Relaxed structures: I-42d ZnSnAs2(110) on F-43m GaSb(110)

1 cell of ZnSnAs2(110) on 2 of GaSb(110), with [1-11] along [1-1-2]; the film is strained by +4.4% and +4.4% in the plane and −2.4% along its normal. The learned potential PET-MAD placed the film on the substrate, for up to three pairs of terminations. DFT then relaxed up to 6 Å on each side of the interface, with the rest of the substrate held and the rest of the film rigid, and the same atoms of each slab alone.

The interface (22 As, 22 Ga, 22 Sb, 11 Sn and 11 Zn atoms), relaxed in r2SCAN+rVV10:
88
Lattice="4.3202 6.1097 0 -4.3202 6.1097 0 0 0 57.6" pbc="T T F"
Sb -2.166 7.846 6.658
Sb 2.155 7.846 6.658
Ga -0.007 0.458 7.438
Ga -0.007 6.568 7.438
Ga -2.155 9.136 8.996
Ga 2.165 9.136 8.996
Sb 0.003 4.568 9.124
Sb 0.003 10.677 9.124
Sb -2.157 7.662 11.231
Sb 2.163 7.662 11.231
Ga 0.003 0.015 11.267
Ga 0.003 6.124 11.267
Ga -2.16 3.055 13.413
Ga 2.16 3.055 13.413
Sb 0 4.582 13.413
Sb 0 10.692 13.413
Ga 0 0 15.573
Ga 0 6.11 15.573
Sb -2.16 7.637 15.573
Sb 2.16 7.637 15.573
Ga -2.16 3.055 17.733
Ga 2.16 3.055 17.733
Sb 0 4.582 17.733
Sb 0 10.692 17.733
Ga 0 0 19.893
Ga 0 6.11 19.893
Sb -2.16 7.637 19.893
Sb 2.16 7.637 19.893
Ga -2.16 3.055 22.053
Ga 2.16 3.055 22.053
Sb 0 4.582 22.053
Sb 0 10.692 22.053
Ga 0.005 6.095 24.22
Sb -2.159 7.63 24.194
Sb 2.159 7.636 24.198
Ga -0.005 12.206 24.22
Ga 2.155 3.061 26.328
Sb -0.013 4.582 26.388
Ga 2.164 9.119 26.369
Sb 0.012 10.686 26.386
Sb -2.15 7.581 28.447
Ga 4.245 6.113 28.55
Ga 0.071 6.067 28.585
Sb 2.144 7.709 28.575
Zn -2.068 3.236 30.631
Sn 2.102 3.256 30.64
As -0.088 4.759 30.646
As 0.093 10.77 30.551
As 2.057 7.784 32.534
Sn -0.013 0.214 32.623
Zn -0.007 6.277 32.588
As -2.075 7.777 32.728
As 0.079 4.736 34.536
Zn 2.138 3.236 34.646
Sn -2.162 3.252 34.637
As -0.099 10.832 34.718
As -2.269 7.771 36.562
Zn -0.013 0.17 36.652
Sn -0.007 6.309 36.657
As 2.25 7.781 36.743
As 0.089 10.836 38.585
Zn -2.171 3.229 38.676
Sn 2.153 3.253 38.669
As -0.108 4.717 38.763
As 2.051 7.771 40.601
Sn -0.007 0.2 40.696
Zn -0.013 6.28 40.691
As -2.07 7.781 40.782
As 0.089 4.726 42.624
Zn 2.149 3.229 42.715
Sn -2.168 3.253 42.707
As -0.108 10.826 42.802
As -2.269 7.771 44.64
Zn -0.013 0.17 44.729
Sn -0.007 6.309 44.734
As 2.25 7.781 44.821
As 0.092 10.842 46.643
Zn -2.169 3.242 46.733
Sn 2.162 3.248 46.748
As -0.098 4.733 46.853
As 2.018 7.731 48.667
Sn -0.012 0.212 48.778
Zn -0.023 6.213 48.871
As -2.06 7.753 48.864
Sn -2.097 3.637 50.297
Zn 2.063 3.618 50.3
As -0.075 10.914 50.924
As 0.047 4.867 50.956

The strained slab of I-42d ZnSnAs2(110) alone (22 As, 11 Sn and 11 Zn atoms), relaxed in r2SCAN+rVV10:
44
Lattice="4.3202 6.1097 0 -4.3202 6.1097 0 0 0 33.6" pbc="T T F"
As -0.056 4.875 6.538
As 0.053 10.9 6.6
Sn 2.077 3.642 7.238
Zn -2.08 3.663 7.223
Zn 0.029 6.213 8.626
As 2.052 7.771 8.626
Sn -0.013 0.213 8.727
As -2.042 7.705 8.825
As 0.073 4.747 10.643
Sn -2.176 3.25 10.743
Zn 2.158 3.249 10.757
As -0.098 10.852 10.844
As -2.272 7.779 12.673
Zn -0.016 0.178 12.762
Sn -0.01 6.317 12.767
As 2.247 7.789 12.853
As 0.086 10.844 14.695
Zn -2.174 3.236 14.786
Sn 2.15 3.261 14.779
As -0.111 4.725 14.873
As 2.048 7.779 16.711
Sn -0.01 0.207 16.806
Zn -0.016 6.288 16.801
As -2.073 7.789 16.892
As 0.086 4.734 18.734
Zn 2.146 3.236 18.825
Sn -2.171 3.261 18.817
As -0.111 10.834 18.912
Zn -0.016 0.178 20.839
Sn -0.01 6.317 20.845
As -2.272 7.779 20.75
As 2.247 7.789 20.931
Zn -2.172 3.249 22.843
As 0.089 10.85 22.753
Sn 2.159 3.256 22.858
As -0.101 4.741 22.963
As 2.015 7.738 24.777
Sn -0.015 0.22 24.888
Zn -0.026 6.221 24.982
As -2.063 7.761 24.974
Sn -2.1 3.645 26.407
Zn 2.06 3.626 26.41
As -0.078 10.921 27.034
As 0.044 4.875 27.066
